Relaxed structures: HfTi2N

In HfTi2N, one Ti atom in 18 was replaced by Si, Cr or Pb. All runs used one cell of 36 atoms, in which the atoms and the lattice relaxed.

HfTi2N (Cmmm), relaxed in HSE06:
{"group": "Cmmm", "cell": {"a": 4.621, "b": 8.418, "c": 3.037}, "sites": [["Hf", "2a", 0, 0, 0], ["N", "2b", 0, 0.5, 0], ["Ti", "4j", 0, 0.3397, 0.5]]}

HfTi2N (Cmmm), relaxed in HSEsol:
{"group": "Cmmm", "cell": {"a": 4.578, "b": 8.361, "c": 3.016}, "sites": [["Hf", "2a", 0, 0, 0], ["N", "2b", 0, 0.5, 0], ["Ti", "4j", 0, 0.3394, 0.5]]}

Si substituting for Ti in HfTi2N (Cmmm), 1 in 18, relaxed in r2SCAN:
{"group": "Amm2", "cell": {"a": 9.115, "b": 13.753, "c": 8.418}, "sites": [["Hf", "2a", 0, 0, 0.3351], ["Hf", "4c", 0.3316, 0, 0.3314], ["Hf", "4d", 0, 0.1662, 0.8349], ["Hf", "8f", 0.3352, 0.1651, 0.8384], ["N", "2a", 0, 0, 0.8354], ["N", "4c", 0.3394, 0, 0.8341], ["N", "4d", 0, 0.1671, 0.335], ["N", "8f", 0.3343, 0.167, 0.3308], ["Si", "2b", 0.5, 0, 0.9904], ["Ti", "2b", 0.5, 0, 0.6627], ["Ti", "4c", 0.167, 0, 0.998], ["Ti", "4c", 0.1679, 0, 0.6723], ["Ti", "4e", 0.5, 0.1629, 0.1655], ["Ti", "4e", 0.5, 0.1661, 0.4929], ["Ti", "8f", 0.1656, 0.168, 0.172], ["Ti", "8f", 0.1678, 0.1663, 0.4959]]}

Si substituting for Ti in HfTi2N (Cmmm), 1 in 18, relaxed in PBEsol:
{"group": "Amm2", "cell": {"a": 9.056, "b": 13.625, "c": 8.353}, "sites": [["Hf", "2a", 0, 0, 0.335], ["Hf", "4c", 0.3319, 0, 0.3311], ["Hf", "4d", 0, 0.1662, 0.8345], ["Hf", "8f", 0.3355, 0.1651, 0.8383], ["N", "2a", 0, 0, 0.8348], ["N", "4c", 0.3383, 0, 0.8339], ["N", "4d", 0, 0.1671, 0.3348], ["N", "8f", 0.3342, 0.1671, 0.3311], ["Si", "2b", 0.5, 0, 0.9929], ["Ti", "2b", 0.5, 0, 0.663], ["Ti", "4c", 0.1669, 0, 0.9978], ["Ti", "4c", 0.1677, 0, 0.6715], ["Ti", "4e", 0.5, 0.1634, 0.1658], ["Ti", "4e", 0.5, 0.1661, 0.4939], ["Ti", "8f", 0.1657, 0.1679, 0.1714], ["Ti", "8f", 0.1678, 0.1663, 0.4961]]}

Si substituting for Ti in HfTi2N (Cmmm), 1 in 18, relaxed in HSE06:
{"group": "Amm2", "cell": {"a": 9.083, "b": 13.813, "c": 8.376}, "sites": [["Hf", "2a", 0, 0, 0.3355], ["Hf", "4c", 0.3318, 0, 0.3323], ["Hf", "4d", 0, 0.1664, 0.8347], ["Hf", "8f", 0.3347, 0.1649, 0.8385], ["N", "2a", 0, 0, 0.8351], ["N", "4c", 0.3391, 0, 0.834], ["N", "4d", 0, 0.167, 0.3346], ["N", "8f", 0.3344, 0.1669, 0.3307], ["Si", "2b", 0.5, 0, 0.992], ["Ti", "2b", 0.5, 0, 0.6649], ["Ti", "4c", 0.1665, 0, 0.996], ["Ti", "4c", 0.1675, 0, 0.6731], ["Ti", "4e", 0.5, 0.163, 0.1665], ["Ti", "4e", 0.5, 0.1661, 0.4916], ["Ti", "8f", 0.1657, 0.1678, 0.1731], ["Ti", "8f", 0.1677, 0.1663, 0.4944]]}

Si substituting for Ti in HfTi2N (Cmmm), 1 in 18, relaxed in HSEsol:
{"group": "Amm2", "cell": {"a": 9.018, "b": 13.691, "c": 8.321}, "sites": [["Hf", "2a", 0, 0, 0.3355], ["Hf", "4c", 0.3319, 0, 0.3317], ["Hf", "4d", 0, 0.1663, 0.8347], ["Hf", "8f", 0.3348, 0.165, 0.8384], ["N", "2a", 0, 0, 0.835], ["N", "4c", 0.3391, 0, 0.8339], ["N", "4d", 0, 0.167, 0.3347], ["N", "8f", 0.3344, 0.167, 0.3308], ["Si", "2b", 0.5, 0, 0.9923], ["Ti", "2b", 0.5, 0, 0.6645], ["Ti", "4c", 0.1668, 0, 0.9962], ["Ti", "4c", 0.1676, 0, 0.6729], ["Ti", "4e", 0.5, 0.1632, 0.1665], ["Ti", "4e", 0.5, 0.1661, 0.4921], ["Ti", "8f", 0.1658, 0.1679, 0.1728], ["Ti", "8f", 0.1678, 0.1663, 0.4948]]}

Cr substituting for Ti in HfTi2N (Cmmm), 1 in 18, relaxed in r2SCAN:
{"group": "Amm2", "cell": {"a": 9.102, "b": 13.766, "c": 8.417}, "sites": [["Cr", "2b", 0.5, 0, 0.9879], ["Hf", "2a", 0, 0, 0.333], ["Hf", "4c", 0.3327, 0, 0.3319], ["Hf", "4d", 0, 0.1662, 0.8353], ["Hf", "8f", 0.3346, 0.1671, 0.8349], ["N", "2a", 0, 0, 0.8364], ["N", "4c", 0.3364, 0, 0.8364], ["N", "4d", 0, 0.1666, 0.3341], ["N", "8f", 0.3339, 0.1659, 0.331], ["Ti", "2b", 0.5, 0, 0.6739], ["Ti", "4c", 0.1681, 0, 0.6731], ["Ti", "4c", 0.1697, 0, 0.999], ["Ti", "4e", 0.5, 0.1621, 0.1643], ["Ti", "4e", 0.5, 0.1665, 0.4939], ["Ti", "8f", 0.1656, 0.1677, 0.1712], ["Ti", "8f", 0.167, 0.1661, 0.4961]]}

Cr substituting for Ti in HfTi2N (Cmmm), 1 in 18, relaxed in PBEsol:
{"group": "Amm2", "cell": {"a": 9.045, "b": 13.636, "c": 8.351}, "sites": [["Cr", "2b", 0.5, 0, 0.9867], ["Hf", "2a", 0, 0, 0.3336], ["Hf", "4c", 0.3326, 0, 0.3317], ["Hf", "4d", 0, 0.1663, 0.8352], ["Hf", "8f", 0.3347, 0.167, 0.8348], ["N", "2a", 0, 0, 0.8368], ["N", "4c", 0.3363, 0, 0.8365], ["N", "4d", 0, 0.1667, 0.3344], ["N", "8f", 0.334, 0.1661, 0.3309], ["Ti", "2b", 0.5, 0, 0.6726], ["Ti", "4c", 0.1683, 0, 0.6731], ["Ti", "4c", 0.1695, 0, 0.9997], ["Ti", "4e", 0.5, 0.1619, 0.164], ["Ti", "4e", 0.5, 0.1665, 0.4942], ["Ti", "8f", 0.1656, 0.1677, 0.171], ["Ti", "8f", 0.1672, 0.1661, 0.4965]]}

Cr substituting for Ti in HfTi2N (Cmmm), 1 in 18, relaxed in HSE06:
{"group": "Amm2", "cell": {"a": 9.072, "b": 13.821, "c": 8.374}, "sites": [["Cr", "2b", 0.5, 0, 0.987], ["Hf", "2a", 0, 0, 0.3324], ["Hf", "4c", 0.3326, 0, 0.3318], ["Hf", "4d", 0, 0.1662, 0.8354], ["Hf", "8f", 0.3343, 0.1674, 0.835], ["N", "2a", 0, 0, 0.8363], ["N", "4c", 0.3362, 0, 0.8364], ["N", "4d", 0, 0.1666, 0.3339], ["N", "8f", 0.334, 0.1658, 0.3309], ["Ti", "2b", 0.5, 0, 0.677], ["Ti", "4c", 0.1681, 0, 0.6742], ["Ti", "4c", 0.1702, 0, 0.9977], ["Ti", "4e", 0.5, 0.1624, 0.1654], ["Ti", "4e", 0.5, 0.1666, 0.4929], ["Ti", "8f", 0.1656, 0.1677, 0.1722], ["Ti", "8f", 0.1668, 0.166, 0.4948]]}

Cr substituting for Ti in HfTi2N (Cmmm), 1 in 18, relaxed in HSEsol:
{"group": "Amm2", "cell": {"a": 9.009, "b": 13.699, "c": 8.315}, "sites": [["Cr", "2b", 0.5, 0, 0.9868], ["Hf", "2a", 0, 0, 0.3326], ["Hf", "4c", 0.3326, 0, 0.3318], ["Hf", "4d", 0, 0.1662, 0.8353], ["Hf", "8f", 0.3344, 0.1673, 0.8351], ["N", "2a", 0, 0, 0.8365], ["N", "4c", 0.3363, 0, 0.8367], ["N", "4d", 0, 0.1666, 0.334], ["N", "8f", 0.334, 0.1658, 0.3309], ["Ti", "2b", 0.5, 0, 0.6762], ["Ti", "4c", 0.1682, 0, 0.6741], ["Ti", "4c", 0.1701, 0, 0.9981], ["Ti", "4e", 0.5, 0.1622, 0.165], ["Ti", "4e", 0.5, 0.1666, 0.4931], ["Ti", "8f", 0.1656, 0.1678, 0.1719], ["Ti", "8f", 0.1669, 0.166, 0.4951]]}

Pb substituting for Ti in HfTi2N (Cmmm), 1 in 18, relaxed in r2SCAN:
{"group": "Amm2", "cell": {"a": 9.195, "b": 13.814, "c": 8.538}, "sites": [["Hf", "2a", 0, 0, 0.3314], ["Hf", "4c", 0.3291, 0, 0.3446], ["Hf", "4d", 0, 0.1672, 0.8319], ["Hf", "8f", 0.3332, 0.1642, 0.8358], ["N", "2a", 0, 0, 0.8295], ["N", "4c", 0.3179, 0, 0.8135], ["N", "4d", 0, 0.1676, 0.3318], ["N", "8f", 0.3324, 0.1681, 0.333], ["Pb", "2b", 0.5, 0, 0.0394], ["Ti", "2b", 0.5, 0, 0.6756], ["Ti", "4c", 0.1607, 0, 0.6619], ["Ti", "4c", 0.1625, 0, 0.991], ["Ti", "4e", 0.5, 0.1657, 0.4927], ["Ti", "4e", 0.5, 0.1749, 0.177], ["Ti", "8f", 0.1659, 0.1682, 0.4932], ["Ti", "8f", 0.1661, 0.1675, 0.1718]]}

Pb substituting for Ti in HfTi2N (Cmmm), 1 in 18, relaxed in PBEsol:
{"group": "Amm2", "cell": {"a": 9.135, "b": 13.673, "c": 8.479}, "sites": [["Hf", "2a", 0, 0, 0.3319], ["Hf", "4c", 0.3296, 0, 0.3444], ["Hf", "4d", 0, 0.1669, 0.8314], ["Hf", "8f", 0.333, 0.1641, 0.8358], ["N", "2a", 0, 0, 0.8285], ["N", "4c", 0.3197, 0, 0.8148], ["N", "4d", 0, 0.1673, 0.332], ["N", "8f", 0.3323, 0.1682, 0.3334], ["Pb", "2b", 0.5, 0, 0.0382], ["Ti", "2b", 0.5, 0, 0.673], ["Ti", "4c", 0.1607, 0, 0.6619], ["Ti", "4c", 0.1622, 0, 0.9902], ["Ti", "4e", 0.5, 0.1656, 0.4931], ["Ti", "4e", 0.5, 0.1751, 0.1774], ["Ti", "8f", 0.166, 0.1683, 0.4935], ["Ti", "8f", 0.1662, 0.1673, 0.1719]]}

Pb substituting for Ti in HfTi2N (Cmmm), 1 in 18, relaxed in HSE06:
{"group": "Amm2", "cell": {"a": 9.161, "b": 13.876, "c": 8.496}, "sites": [["Hf", "2a", 0, 0, 0.3312], ["Hf", "4c", 0.3288, 0, 0.3447], ["Hf", "4d", 0, 0.1674, 0.8325], ["Hf", "8f", 0.3333, 0.1645, 0.8358], ["N", "2a", 0, 0, 0.8298], ["N", "4c", 0.3167, 0, 0.8126], ["N", "4d", 0, 0.1675, 0.3317], ["N", "8f", 0.3325, 0.168, 0.333], ["Pb", "2b", 0.5, 0, 0.039], ["Ti", "2b", 0.5, 0, 0.678], ["Ti", "4c", 0.1603, 0, 0.6628], ["Ti", "4c", 0.1623, 0, 0.9899], ["Ti", "4e", 0.5, 0.1658, 0.4917], ["Ti", "4e", 0.5, 0.1743, 0.1776], ["Ti", "8f", 0.1658, 0.1682, 0.4918], ["Ti", "8f", 0.1661, 0.1675, 0.1732]]}

Pb substituting for Ti in HfTi2N (Cmmm), 1 in 18, relaxed in HSEsol:
{"group": "Amm2", "cell": {"a": 9.099, "b": 13.749, "c": 8.434}, "sites": [["Hf", "2a", 0, 0, 0.3313], ["Hf", "4c", 0.3291, 0, 0.3444], ["Hf", "4d", 0, 0.1672, 0.8325], ["Hf", "8f", 0.3332, 0.1644, 0.8358], ["N", "2a", 0, 0, 0.8297], ["N", "4c", 0.3182, 0, 0.8133], ["N", "4d", 0, 0.1674, 0.3317], ["N", "8f", 0.3326, 0.1681, 0.333], ["Pb", "2b", 0.5, 0, 0.0383], ["Ti", "2b", 0.5, 0, 0.676], ["Ti", "4c", 0.1605, 0, 0.663], ["Ti", "4c", 0.1626, 0, 0.99], ["Ti", "4e", 0.5, 0.1658, 0.492], ["Ti", "4e", 0.5, 0.1743, 0.1774], ["Ti", "8f", 0.1659, 0.1681, 0.4922], ["Ti", "8f", 0.1662, 0.1676, 0.1729]]}
